Relaxed point defects in Ba6Si2O (P21/c)

Each is one defect in a periodic cell, named by the atoms that it adds and removes. Nearby atoms may have rearranged, and its site needn't be the most stable one. Unless it was free, the lattice is the bulk crystal's, which may come from another functional.

Cs in place of one Ba atom (Ba35CsO6Si12, charge -1), relaxed in r2SCAN:
54
Lattice="7.5841 8.1448 0.0077 7.5956 0 10.9815 7.5727 -8.1448 -10.9661" pbc="T T T"
O 7.583 -8.127 -10.96
Si 7.484 -4.562 -8.38
Si 11.506 -0.726 -8.343
Ba 16.001 0.328 -8.337
Ba 10.669 -3.858 -8.134
Ba 6.01 -2.67 -6.091
Ba 13.608 -2.61 -6.084
Cs 12.89 1.572 -6
O 11.391 -4.078 -5.443
Ba 9.167 -5.515 -4.928
Ba 10.005 -1.601 -4.86
Ba 17.59 -1.618 -4.805
Ba 12.131 3.832 -2.873
Ba 12.172 -4.33 -2.836
Si 15.363 -3.454 -2.776
Si 7.779 -3.487 -2.749
Si 18.749 0.638 -2.705
Ba 6.819 -0.276 -2.627
Ba 14.376 -0.218 -2.635
Si 11.121 0.608 -2.593
Ba 16.535 -5.654 -0.606
Ba 8.962 2.434 -0.562
Ba 16.565 2.429 -0.593
Ba 9.819 6.711 -0.576
Ba 9.787 -1.496 -0.517
Ba 17.408 -1.483 -0.521
O 7.554 -0.029 0.022
O 15.148 -0.001 -0.019
Ba 5.322 1.419 0.54
Ba 12.933 -6.699 0.646
Ba 6.182 -2.469 0.625
Ba 13.723 -2.421 0.567
Ba 12.894 1.448 0.554
Ba 6.208 5.693 0.62
Ba 8.358 0.226 2.643
Ba 15.938 0.179 2.623
Si 4.025 -0.632 2.749
Si 11.559 -0.626 2.748
Si 7.361 3.42 2.743
Si 14.961 3.451 2.76
Ba 10.586 -3.86 2.921
Ba 10.561 4.33 2.874
Ba 12.785 1.614 4.845
Ba 5.213 1.604 4.888
Ba 13.597 5.514 4.936
O 11.382 4.045 5.475
O 11.252 -3.826 5.577
Ba 9.964 -1.556 6.113
Ba 9.17 2.599 6.074
Ba 16.786 2.628 6.09
Ba 12.192 3.806 8.12
Si 11.22 0.624 8.259
Si 15.394 4.683 8.272
Ba 6.765 -0.246 8.369

Cs in place of one Ba atom (Ba35CsO6Si12, charge +1), loosely relaxed in r2SCAN:
54
Lattice="7.5841 8.1448 0.0077 7.5956 0 10.9815 7.5727 -8.1448 -10.9661" pbc="T T T"
Si 7.438 -4.538 -8.356
Si 11.481 -0.653 -8.3
Ba 15.956 0.318 -8.129
Ba 10.594 -3.794 -8.048
Ba 13.572 -2.56 -6.034
Cs 12.846 1.652 -5.949
O 11.342 -3.967 -5.396
Ba 9.129 -5.402 -4.867
Ba 9.97 -1.492 -4.795
Ba 17.588 -1.565 -4.748
Ba 9.14 2.751 -4.73
Ba 12.098 -4.194 -2.81
Ba 12.072 3.922 -2.808
Si 7.769 -3.417 -2.673
Si 15.342 -3.385 -2.736
Si 18.692 0.749 -2.669
Ba 6.779 -0.244 -2.586
Ba 14.354 -0.138 -2.587
O 9.446 4.581 -2.559
Si 11.09 0.683 -2.53
Ba 8.92 2.569 -0.605
Ba 9.854 6.523 -0.622
Ba 16.653 -5.466 -0.541
Ba 17.363 -1.373 -0.495
Ba 16.495 2.5 -0.502
Ba 9.755 -1.413 -0.446
O 15.096 0.061 0.013
O 7.552 0.041 0.076
Ba 13.71 -2.357 0.596
Ba 5.313 1.449 0.579
Ba 12.851 1.505 0.613
Ba 12.807 -6.508 0.707
Ba 6.174 -2.399 0.654
Ba 6.016 5.663 0.659
Ba 8.332 0.308 2.688
Ba 15.892 0.256 2.687
Si 3.974 -0.584 2.798
Si 11.526 -0.586 2.783
Si 7.328 3.506 2.763
Si 14.921 3.508 2.785
Ba 10.551 4.374 2.928
Ba 10.537 -3.788 2.999
Ba 13.556 -2.598 4.915
Ba 12.774 1.645 4.885
Ba 5.139 1.69 4.892
Ba 13.57 5.574 4.917
O 11.402 4.07 5.52
O 11.239 -3.792 5.592
Ba 9.176 2.674 6.113
Ba 9.902 -1.596 6.281
Ba 12.245 3.823 8.129
Ba 6.722 0.05 8.244
Si 11.15 0.7 8.337
Si 15.266 4.85 8.345

Cs in place of one Ba atom (Ba35CsO6Si12, atomic moments summing to 0.2 μB), loosely relaxed in r2SCAN:
54
Lattice="7.5841 8.1448 0.0077 7.5956 0 10.9815 7.5727 -8.1448 -10.9661" pbc="T T T"
O 7.597 -8.114 -10.954
Si 7.475 -4.597 -8.378
Ba 15.898 0.289 -8.384
Si 11.546 -0.719 -8.318
Ba 10.657 -3.867 -8.151
Ba 6.012 -2.658 -6.096
Ba 13.55 -2.641 -6.054
Cs 12.876 1.622 -5.966
O 11.386 -4.08 -5.447
Ba 9.195 -5.482 -4.973
Ba 17.59 -1.683 -4.884
Ba 10.007 -1.572 -4.854
Ba 12.145 3.844 -2.862
Ba 12.164 -4.326 -2.833
Si 7.804 -3.494 -2.782
Si 15.365 -3.396 -2.807
Si 18.717 0.609 -2.771
Ba 6.803 -0.275 -2.622
Ba 14.405 -0.174 -2.589
Si 11.156 0.611 -2.585
Ba 16.525 -5.637 -0.624
Ba 8.962 2.434 -0.578
Ba 16.559 2.456 -0.586
Ba 9.818 6.705 -0.579
Ba 9.791 -1.494 -0.516
Ba 17.415 -1.478 -0.523
O 7.551 -0.025 0.026
O 15.133 -0.002 -0.038
Ba 12.905 -6.69 0.623
Ba 6.175 -2.452 0.643
Ba 13.715 -2.421 0.571
Ba 5.311 1.413 0.557
Ba 12.894 1.462 0.566
Ba 6.203 5.665 0.606
Ba 8.377 0.243 2.636
Ba 15.944 0.192 2.614
Si 3.934 -0.628 2.752
Si 11.568 -0.622 2.762
Si 7.355 3.443 2.777
Si 14.963 3.456 2.764
Ba 10.58 -3.846 2.92
Ba 10.569 4.319 2.862
Ba 5.199 1.572 4.878
Ba 12.797 1.615 4.87
Ba 13.616 5.517 4.931
O 11.383 4.097 5.515
O 11.25 -3.837 5.573
Ba 9.966 -1.562 6.117
Ba 9.161 2.602 6.062
Ba 16.774 2.637 6.11
Ba 12.175 3.796 8.136
Si 11.211 0.627 8.256
Si 15.373 4.681 8.266
Ba 6.765 -0.262 8.377

One interstitial H atom (Ba12HO2Si4), relaxed in r2SCAN with the lattice free:
19
Lattice="7.523 -0.024 -0.0025 -0.0262 8.0703 0.0493 -7.5791 16.2313 11.0276" pbc="T T T"
H 3.75 4.022 0.029
O -0.025 8.069 0.055
Ba 5.341 1.469 0.505
Ba 6.106 5.686 0.539
Si 3.946 7.459 2.703
Ba 0.723 8.341 2.742
Si -0.199 11.576 2.738
Ba 3.062 4.27 2.89
Ba -2.476 9.709 4.912
Ba -1.55 13.585 4.954
O -3.801 12.15 5.544
Ba 1.471 10.691 6.131
Ba 2.397 14.567 6.173
Ba -3.141 20.006 8.195
Si 0.119 12.7 8.347
Ba -0.803 15.935 8.343
Si -4.026 16.817 8.382
Ba -6.186 18.59 10.546
Ba -5.421 22.807 10.58

One interstitial H atom (Ba36HO6Si12, charge +1), relaxed in r2SCAN:
55
Lattice="7.5841 8.1448 0.0077 7.5956 0 10.9815 7.5727 -8.1448 -10.9661" pbc="T T T"
Ba 15.937 0.223 -8.291
Si 7.459 -4.688 -8.235
Si 11.6 -0.677 -8.25
Ba 10.702 -3.89 -8.099
Ba 6.032 -2.633 -6.077
Ba 12.748 1.611 -6.12
Ba 13.607 -2.619 -6.047
O 3.794 -4.071 -5.481
O 11.37 -4.082 -5.494
Ba 9.149 -5.541 -4.896
Ba 9.967 -1.626 -4.858
Ba 17.554 -1.602 -4.828
Ba 12.211 3.797 -2.854
Ba 12.168 -4.336 -2.849
Si 11.181 0.615 -2.751
Si 7.82 -3.462 -2.73
Si 18.776 0.579 -2.678
Si 15.415 -3.513 -2.642
Ba 14.37 -0.268 -2.606
Ba 6.793 -0.25 -2.632
Ba 9.829 -1.443 -0.572
Ba 8.995 2.469 -0.615
Ba 16.564 2.451 -0.589
Ba 9.856 6.699 -0.554
Ba 16.596 -5.754 -0.492
Ba 17.371 -1.483 -0.498
O 0.014 0.01 0.003
O 7.576 0.023 0.011
O 15.199 -0.018 0.018
H 3.808 4.077 0.008
Ba 5.404 1.488 0.527
Ba 6.182 5.759 0.524
Ba 12.92 -6.69 0.585
Ba 13.78 -2.466 0.646
Ba 6.21 -2.449 0.618
Ba 12.944 1.448 0.603
Ba 8.4 0.274 2.636
Si 3.999 -0.574 2.707
Ba 15.981 0.255 2.66
Si 7.354 3.519 2.674
Si 11.588 -0.611 2.777
Si 14.948 3.465 2.759
Ba 10.558 -3.793 2.882
Ba 10.601 4.344 2.879
Ba 5.216 1.606 4.862
Ba 12.803 1.63 4.886
Ba 13.621 5.547 4.926
O 11.401 4.091 5.526
Ba 9.165 2.626 6.08
Ba 16.735 2.641 6.106
Ba 10.021 -1.607 6.153
Ba 12.075 3.893 8.129
Ba 6.838 -0.217 8.324
Si 11.175 0.682 8.276
Si 15.317 4.697 8.269

One interstitial H atom (Ba36HO6Si12, charge -1), relaxed in r2SCAN:
55
Lattice="7.5841 8.1448 0.0077 7.5956 0 10.9815 7.5727 -8.1448 -10.9661" pbc="T T T"
H 10.295 -6.121 -9.551
Ba 8.587 -7.734 -8.434
Si 7.239 -4.598 -8.211
Ba 10.504 -3.904 -8.161
Si 11.531 -0.603 -8.231
Ba 13.568 -2.578 -6.082
Ba 12.796 1.628 -6.127
Ba 5.967 -2.58 -6.015
O 11.332 -4.029 -5.476
O 11.352 4.077 -5.458
Ba 9.133 -5.493 -4.891
Ba 9.95 -1.611 -4.887
Ba 17.592 -1.607 -4.854
Ba 12.118 -4.262 -2.849
Si 15.318 -3.385 -2.792
Ba 12.112 3.819 -2.825
Si 7.754 -3.461 -2.73
Si 11.156 0.607 -2.723
Si 18.736 0.679 -2.724
Ba 6.755 -0.256 -2.566
Ba 14.38 -0.195 -2.631
Ba 16.562 -5.642 -0.677
Ba 9.791 -1.454 -0.55
Ba 17.412 -1.404 -0.575
Ba 16.534 2.477 -0.571
Ba 9.794 6.698 -0.571
Ba 8.897 2.441 -0.548
O 7.556 -0.039 0.03
O 15.151 0.026 0.002
Ba 12.943 -6.673 0.607
Ba 13.757 -2.426 0.594
Ba 12.905 1.452 0.577
Ba 6.158 -2.432 0.673
Ba 5.145 1.462 0.681
Ba 6.204 5.74 0.68
Ba 8.29 0.232 2.647
Ba 15.934 0.231 2.635
Si 11.526 -0.604 2.743
Si 14.981 3.435 2.742
Si 7.336 3.442 2.765
Ba 10.613 -3.826 2.876
Si 4.163 -0.783 2.928
Ba 10.587 4.28 2.89
Ba 5.217 1.617 4.931
Ba 12.761 1.601 4.874
Ba 13.647 5.447 4.969
O 11.397 3.994 5.515
Ba 9.948 -1.616 6.127
Ba 9.139 2.629 6.069
Ba 16.752 2.592 6.093
Ba 12.238 3.79 8.129
Si 11.165 0.608 8.233
Si 15.441 4.686 8.274
Ba 6.758 -0.283 8.368
O 7.615 0.023 10.948
